Relaxed crystal structures

Fe5Pd4 (I4/mmm), relaxed in r2SCAN:
{"group": "I4/mmm", "cell": {"a": 8.235, "c": 3.609}, "sites": [["Fe", "2a", 0, 0, 0], ["Fe", "8h", 0.3341, 0.3341, 0], ["Pd", "8i", 0.3228, 0, 0]]}

Fe5Ni4 (I4/mmm), relaxed in r2SCAN:
{"group": "I4/mmm", "cell": {"a": 7.708, "c": 3.428}, "sites": [["Fe", "2a", 0, 0, 0], ["Fe", "8h", 0.3308, 0.3308, 0], ["Ni", "8i", 0.3374, 0, 0]]}

Fe5Cu4 (I4/mmm), relaxed in r2SCAN:
{"group": "I4/mmm", "cell": {"a": 7.717, "c": 3.558}, "sites": [["Fe", "2a", 0, 0, 0], ["Fe", "8h", 0.3335, 0.3335, 0], ["Cu", "8i", 0.3373, 0, 0]]}

Fe5Ag4 (I4/mmm), relaxed in r2SCAN:
{"group": "I4/mmm", "cell": {"a": 8.097, "c": 4.03}, "sites": [["Fe", "2a", 0, 0, 0], ["Fe", "8h", 0.3507, 0.3507, 0], ["Ag", "8i", 0.3268, 0, 0]]}
